Relaxed structures from a DFT study of an O vacancy near the interface of amorphous Al2O3 on amorphous InGaZnO4

They can include metastable forms and reference structures, such as a clean host or a free molecule. Learned potentials proposed many of the starting structures, and made any amorphous part.

A periodic cell (Al104Ga40In40O315Zn40, charge +2), relaxed in HSE06:
539
Lattice="11 11 0 -11 11 0 0 0 25.6374" pbc="T T T"
O -3.421 9.466 0.231
O 7.574 9.46 0.214
O 0.282 9.909 0.215
O 0.256 20.899 0.205
Ga -2.692 3.75 0.279
Ga -2.694 14.739 0.304
In 2.589 3.965 0.466
In 2.588 14.95 0.488
O -5.311 7.183 0.613
O 5.715 7.183 0.638
Zn -4.096 11.234 0.63
Zn 6.939 11.232 0.668
Zn -7.47 11.561 0.662
Zn 3.561 11.556 0.69
In -7.422 7.521 1.05
In 3.601 7.52 1.041
In -1.581 9.081 1.038
In -1.597 20.067 1.037
O -2.008 5.321 1.052
In -0.036 6.132 1.134
O 1.414 7.706 1.104
Ga -5.307 16.303 1.059
O -2.009 16.309 1.079
Ga 5.688 16.305 1.059
O 1.393 18.711 1.113
O -5.168 14.228 1.163
O 5.854 14.229 1.169
In -0.041 17.13 1.162
O 3.842 5.4 1.275
O 3.837 16.397 1.295
O -1.917 2.679 1.593
Zn -0.004 2.885 1.582
O -7.664 9.819 1.574
O 3.352 9.822 1.595
O -7.955 13.223 1.619
O -1.914 13.669 1.617
Zn -0.01 13.89 1.617
O 0.385 0.95 1.698
O 0.409 11.962 1.725
O 3.09 13.222 1.658
Zn 1.475 9.635 1.803
Zn -9.544 9.656 1.799
O 0.92 4.471 2.165
O 0.928 15.466 2.195
O -5.172 11.284 2.316
O 5.832 11.303 2.347
O -1.343 7.533 2.513
O -2.171 10.553 2.491
O 8.785 10.576 2.461
O -1.347 18.534 2.513
Ga -5.17 13.105 2.551
Ga 5.81 13.127 2.572
O -4.609 5.578 2.85
O -4.606 16.565 2.846
Zn -2.548 5.797 2.895
Zn -2.549 16.791 2.926
O -6.69 7.708 3.054
O 4.315 7.711 3.051
Ga -0.611 11.294 3.079
Ga 10.356 11.298 3.051
In -6.724 9.889 3.448
Ga -8.138 13.029 3.416
Zn -2.142 2.866 3.489
O 0.43 9.724 3.474
In 4.278 9.884 3.472
Ga 2.863 13.033 3.451
Zn -2.134 13.857 3.524
O 0.392 20.729 3.466
O 1.069 6.72 3.689
O 1.05 17.709 3.702
O -3.824 13.051 3.81
O 7.16 13.09 3.835
Ga 1.364 4.877 3.935
Ga -0.247 7.981 3.934
O -6.382 13.664 3.859
O 4.617 13.696 3.902
Ga -0.261 18.982 3.943
Zn -5.982 15.668 3.961
Zn 5.005 15.701 3.973
Ga 1.351 15.874 3.976
In -3.604 10.897 4.111
In 7.364 10.919 4.115
O -8.089 11.36 4.124
O -1.67 4.556 4.226
Zn 2.889 7.124 4.217
O 2.944 11.375 4.18
Zn 2.875 18.122 4.203
In -4.966 7.342 4.273
In 6.025 7.328 4.259
O -1.678 15.547 4.27
O 1.667 3.016 4.356
O -4.975 9.393 4.406
O 6.024 9.388 4.433
O 1.667 14.018 4.392
O -0.882 1.464 4.458
O 3.232 5.195 4.521
O -0.863 12.445 4.491
O 3.223 16.199 4.584
O -3.099 6.912 5.027
Zn -9.408 10.197 4.997
Zn 1.622 10.174 5.01
O -3.093 17.91 4.977
O -8.067 8.828 5.079
O 2.987 8.828 5.101
O -2.263 10.064 5.525
O 8.717 10.078 5.494
Ga -5.267 13.396 5.477
Ga 5.75 13.442 5.498
O -4.809 15.199 5.51
O 6.193 15.255 5.545
Zn 0.143 2.974 5.647
O -0.338 8.15 5.73
Zn 0.149 13.965 5.68
O -0.386 19.132 5.738
O 0.878 4.921 5.857
In -2.687 5.013 5.932
O -4.414 11.856 5.911
O 6.586 11.903 5.948
O 0.87 15.925 5.904
In -2.771 16.023 5.937
O 5.113 6.839 6.127
O -5.933 6.872 6.114
In 2.814 4.047 6.31
In 9.761 11.557 6.435
In 2.805 15.074 6.382
In -1.196 11.521 6.482
O -6.848 13.332 6.539
In -2.368 19.23 6.543
In -2.314 8.221 6.573
O 4.189 13.412 6.631
Zn 0.355 6.577 6.673
O -10.21 10.748 6.692
O 0.88 10.767 6.715
Zn 0.258 17.554 6.713
In -7.186 8.304 6.876
In 3.913 8.303 6.889
O -1.239 2.613 7.032
Zn -8.24 11.958 7.03
O -1.217 13.586 7.047
Zn 2.777 11.96 7.067
O 1.52 2.543 7.154
O -6.876 10.413 7.207
O 1.548 13.574 7.209
Zn -5.256 5.441 7.305
O -1.532 6.298 7.315
O 4.208 10.404 7.26
Zn -5.362 16.406 7.414
O -1.625 17.329 7.368
O 1.798 7.715 7.593
In -4.572 10.792 7.626
O 1.698 18.707 7.611
In 6.415 10.806 7.654
O -3.499 4.443 7.783
O 7.094 8.808 7.849
O -3.562 15.447 7.776
O -3.874 8.794 7.878
Ga 0.906 9.331 7.899
Ga 0.789 20.325 7.883
O 3.977 4.51 7.954
O -2.517 11.41 8.148
O 8.463 11.436 8.122
O 4.041 15.58 8.056
O -4.889 12.923 8.541
In -2.874 13.561 8.465
In 8.118 13.554 8.518
Ga -6.571 13.743 8.489
Ga 4.456 13.673 8.576
O -0.763 9.09 8.66
O 6.125 12.881 8.693
O -0.863 20.073 8.696
In 0.296 2.975 8.778
In 0.268 14.038 8.813
Zn -2.319 5.491 8.957
O 4.246 8.327 8.991
O -6.863 8.354 8.958
Zn -2.462 16.53 9.01
Ga 3.938 10.237 9.142
Ga -7.142 10.278 9.074
O -7.675 12.213 9.093
O 3.373 12.161 9.079
O -5.07 6.146 9.281
O -9.04 9.811 9.302
O 2.052 9.803 9.334
O 5.97 6.091 9.353
O -0.019 1.101 9.606
Zn 2.416 7.653 9.585
In -4.818 8.172 9.645
O 0.009 12.121 9.57
O -1.547 14.808 9.623
Zn 2.229 18.697 9.602
O -1.488 3.736 9.668
In 6.308 8.132 9.684
O -5.347 10.423 9.678
O 5.729 10.362 9.794
Ga 4.422 16.288 9.842
In 9.383 10.9 9.938
In -1.575 10.919 10.002
O 1.682 14.958 10.021
O 1.632 3.771 10.147
Ga -0.799 7.94 10.139
Zn 1.723 11.544 10.12
Zn -9.316 11.519 10.165
Ga -1.02 18.907 10.182
O -2.252 6.844 10.288
O -6.448 14.442 10.314
O 4.479 14.483 10.349
O -2.643 18.01 10.307
Zn -4.825 12.288 10.405
Ga 4.82 5.258 10.491
O 0.736 7.035 10.469
O -2.883 12.488 10.544
O 0.522 17.995 10.471
Zn 6.205 12.186 10.587
O 8.137 12.473 10.602
O 3.252 17.428 10.714
O 3.322 6.391 10.801
Ga -8.013 13.921 11.192
Ga 2.866 14.079 11.219
O -1.186 9.352 11.332
O -1.314 20.384 11.333
In 1.441 5.376 11.552
In 1.147 16.341 11.634
In -1.753 2.879 11.701
O 2.246 12.434 11.714
In -1.793 13.84 11.675
O -5.145 8.581 11.761
O -7.723 9.331 11.791
O -8.798 12.37 11.783
O 3.342 9.276 11.925
Zn -2.113 5.931 12.007
Ga -6.881 7.515 12.01
O 5.85 8.424 11.989
O -5.81 12.295 11.976
Ga 4.224 7.431 12.125
Zn -6.075 10.38 12.144
Zn -3.44 17.156 12.069
O 5.457 5.828 12.201
O 5.262 12.169 12.236
O -0.063 14.687 12.241
O -0.39 4.574 12.337
O -3.048 4.348 12.384
Zn 4.919 10.296 12.433
O 2.896 4.182 12.518
O -5.593 6.223 12.522
O -3.017 15.339 12.457
O 2.803 15.304 12.558
O -0.827 12.076 12.675
O -0.806 1.322 12.792
Ga 0.986 12.235 13.018
O -2.585 7.517 13.115
Ga -1.242 8.862 13.127
Ga -1.328 19.901 13.108
Ga 1.01 1.293 13.162
Ga -8.902 9.104 13.202
Ga -4.432 7.469 13.253
O -2.76 18.691 13.259
Ga 2.21 9.031 13.378
Zn 4.375 15.848 13.439
O 0.475 8.126 13.541
O 2.972 18.425 13.482
O 0.406 19.27 13.458
Zn 4.414 4.615 13.584
O 3.166 7.299 13.598
Ga -5.032 12.653 13.608
O 0.46 16.6 13.643
Ga 5.905 12.967 13.721
Ga 6.637 8.407 13.787
O 1.444 10.688 13.92
O -3.22 12.943 13.886
O 7.742 13.156 13.894
Al -0.053 4.149 14.048
O -9.486 10.711 13.972
Al 0.003 14.958 14.039
Al -3.351 4.042 14.1
O 6.216 10.16 14.084
O -5.513 10.935 14.09
Al -3.36 14.839 14.131
O 5.806 14.754 14.094
O -5.193 14.406 14.16
O 0.927 2.702 14.306
O 0.961 13.486 14.324
O 1.049 5.469 14.35
O -1.634 9.938 14.53
O 9.49 9.96 14.576
O -5.549 8.058 14.652
In -1.54 12.038 14.697
Al 0.531 17.944 14.669
In 9.241 12.052 14.806
O -1.614 14.713 14.82
O -1.617 3.958 14.861
O -3.72 5.666 15.019
Al 0.588 7.059 14.981
O 3.047 9.209 15.14
Al -5.997 9.688 15.107
O -3.672 16.434 15.062
O 5.682 7.603 15.235
O -7.751 9.308 15.16
O 4.075 5.661 15.342
Al 3.543 18.432 15.256
Al 3.641 7.507 15.385
O 5.239 12.386 15.383
O 4.158 16.736 15.37
Al -9.072 10.401 15.733
Al 1.875 10.409 15.686
Al 6.151 10.907 15.687
O 1.907 17.732 15.712
O -0.9 18.176 15.656
O 2.905 3.438 15.832
Al 2.167 5.078 15.837
O -0.949 7.283 15.754
O 3.037 14.396 15.843
Al 5.765 5.769 15.916
Al -5.236 5.533 16.031
Al -1.209 19.945 16.032
Al 1.299 2.5 16.115
O 1.966 6.894 16.113
Al -1.392 9.148 16.136
Al 1.363 13.49 16.084
O 0.617 15.228 16.077
Al 2.379 16.019 16.104
Al -2.521 17.452 16.114
Al -2.568 6.514 16.212
O 7.785 11.267 16.248
O -0.529 1.87 16.345
O 8.128 8.304 16.279
O -8.808 11.988 16.311
O 2.204 11.978 16.319
O -2.985 8.241 16.364
O 0.36 9.674 16.39
O -0.519 12.821 16.409
Al 4.524 13.67 16.438
O 0.463 20.576 16.381
O 0.576 4.218 16.524
Al -1.201 14.518 16.636
Al -1.246 3.547 16.715
O -5.56 9.818 16.788
O 5.475 9.765 16.818
O -2.671 10.652 16.843
O 5.69 14.967 16.879
Al 6.501 8.29 16.956
O -5.406 15.309 17.043
O -2.115 5.084 17.222
Al -3.895 9.429 17.221
O -3.051 13.635 17.151
O 8.044 13.765 17.23
Al -7.037 14.643 17.207
O -2.155 16.023 17.165
O -7.125 7.62 17.251
O 4.042 7.637 17.302
O -4.229 17.494 17.314
O -4.299 6.194 17.427
Al -3.748 15.162 17.649
Al -3.745 4.268 17.724
O -8.277 10.11 17.676
O 2.658 10.118 17.691
O 2.727 5.017 17.778
Al 7.874 12.12 17.794
Al -6.809 9.208 17.895
Al 4.137 9.296 17.861
Al -3.033 12.05 17.888
O 2.483 16.187 17.861
O 4.22 12.853 17.953
O 1.478 2.477 18.109
Al 0.907 9.559 18.107
O -6.821 13.148 18.076
O 1.486 13.56 18.076
Al 0.954 20.526 18.12
Al 2.672 6.818 18.164
Al -8.402 12.003 18.17
Al 2.569 12.003 18.175
Al 2.723 17.84 18.356
Al 1.054 4.252 18.468
O -0.743 14.464 18.482
O -0.763 3.426 18.575
O 1.342 7.921 18.561
O 1.354 18.893 18.587
O -0.828 20.048 18.585
O 6.759 8.524 18.724
O -0.841 9.106 18.666
O -4.543 11.462 18.658
O 6.459 11.534 18.673
O 9.319 11.761 18.749
Al 1.13 15.282 18.656
Al -0.14 1.754 18.786
O 0.114 5.717 18.847
O -4.117 8.675 18.782
Al -0.117 12.799 18.784
O -10.146 11.15 18.865
O 0.845 11.199 18.864
O 0.074 16.695 18.873
Al -3.809 6.899 19.039
O -1.678 11.919 18.992
Al -3.799 17.8 19.121
Al -1.577 5.006 19.23
Al -1.583 15.994 19.22
O -2.081 6.8 19.266
Al -0.324 7.407 19.27
O -3.534 15.674 19.323
O -2.074 17.784 19.304
Al -0.329 18.383 19.277
O -3.487 4.584 19.427
Al -5.915 12.483 19.502
Al 5.066 12.482 19.497
O 4.531 9.333 19.621
O -6.42 9.27 19.659
Al 9.453 10.256 19.67
O 3.429 6.706 19.823
Al 6.356 9.964 19.809
Al -1.514 10.33 19.762
O -7.635 11.742 19.858
O 3.278 11.844 19.929
Al -4.627 9.991 19.967
O 3.483 17.715 19.953
O 1.859 4.208 20.238
O -4.998 6.409 20.276
O 5.934 6.359 20.284
O 1.877 15.243 20.351
O 0.443 1.856 20.519
O 7.968 10.178 20.526
O 0.49 12.913 20.513
O -5.013 13.775 20.452
O 5.917 13.778 20.476
O -2.999 10.254 20.633
Al 4.811 7.729 20.672
Al -6.125 7.721 20.779
O -8.984 9.683 20.835
Al -10.053 11.134 20.759
Al 1.013 11.184 20.763
Al -4.858 15.604 20.772
Al 6.194 15.618 20.765
Al 2.921 5.453 20.945
O 2.056 9.718 20.861
O 5.53 11.324 20.892
O -5.437 11.355 20.93
O -1.232 15.667 20.95
O -1.224 4.718 20.96
O 0.066 7.448 21.002
Al -7.29 10.345 20.986
Al 3.743 10.421 20.974
O 0.076 18.416 21.002
Al 2.959 16.464 21.066
O -0.59 21.332 21.102
O -0.522 10.372 21.153
Al 1.316 3.021 21.432
O 6.183 8.747 21.425
O -4.772 8.782 21.499
Al 1.343 14.006 21.513
O 4.351 4.559 21.577
O 4.394 15.59 21.642
Al 1.641 8.136 21.746
Al 0.055 5.767 21.812
Al 6.574 12.644 21.813
Al -4.396 12.661 21.832
Al 0.056 16.74 21.82
Al 1.616 19.131 21.775
O 3.616 8.202 21.962
O -7.367 8.297 21.99
O 1.832 6.258 22.081
Al 7.559 9.588 22.137
O 1.838 17.286 22.15
Al -3.389 9.622 22.228
O 8.239 13.335 22.229
O -3.818 4.863 22.303
O -2.743 13.342 22.263
O -3.828 15.851 22.284
Al -2.149 4.184 22.378
Al -2.149 15.184 22.395
O -8.309 13.432 22.458
O 2.726 13.455 22.519
O 0.481 3.986 22.615
O -9.999 11.38 22.557
O 1.038 11.451 22.576
O 0.481 14.998 22.651
O -7.156 10.911 22.763
O 3.866 10.901 22.779
Al -0.361 10.233 22.918
Al -6.871 14.373 22.884
Al 4.174 14.377 22.917
Al -0.426 21.202 22.889
O 9.029 9.048 22.993
O -1.918 9.076 23.046
O 6.978 11.09 22.999
O -1.189 5.923 23.117
O -4.011 11.114 23.06
O -5.402 13.403 23.117
O 5.613 13.381 23.14
O -1.219 16.908 23.091
O 0.772 8.817 23.271
Al -8.544 11.851 23.299
Al 2.501 11.856 23.333
O 0.722 19.797 23.269
O -5.95 6.492 23.535
O 5.025 6.42 23.597
Al -6.848 7.947 23.625
Al 4.157 7.894 23.594
Al -4.419 5.773 23.704
Al 5.353 10.82 23.744
Al -5.668 10.854 23.735
Al -4.426 16.744 23.703
Al -1.698 7.447 23.777
Al 8.688 12.716 23.844
Al -1.719 18.436 23.759
Al -2.298 12.717 23.876
O -1.691 3.532 24.164
O -3.408 7.171 24.186
O 5.38 9.105 24.217
O -0.995 11.538 24.196
O 9.97 11.514 24.164
O -1.679 14.532 24.199
O -3.417 18.139 24.184
Al 0.096 3.936 24.295
O -5.633 9.148 24.253
Al 0.101 14.94 24.334
O 2.854 8.051 24.745
O -6.951 14.485 24.652
O 4.078 14.488 24.685
O 2.828 19.053 24.748
Al 1.065 8.382 25.002
O -8.867 11.544 24.959
O 2.163 11.552 24.989
Al 5.721 13.638 25.021
Al -5.292 13.665 25.006
Al 1.033 19.373 25.004
O -4.308 4.623 25.093
O -4.305 15.595 25.089
O 1.004 5.123 25.203
O -0.718 7.656 25.242
Al -4.437 8.224 25.187
Al 6.567 8.206 25.177
O -5.821 11.832 25.217
O 5.207 11.8 25.232
O -3.5 12.962 25.18
O 7.507 12.96 25.168
O 1.005 16.136 25.23
O -0.741 18.641 25.23
O 0.546 2.563 25.299
O 0.589 13.58 25.337
Al 0.419 0.738 25.465
Al 0.45 11.75 25.497
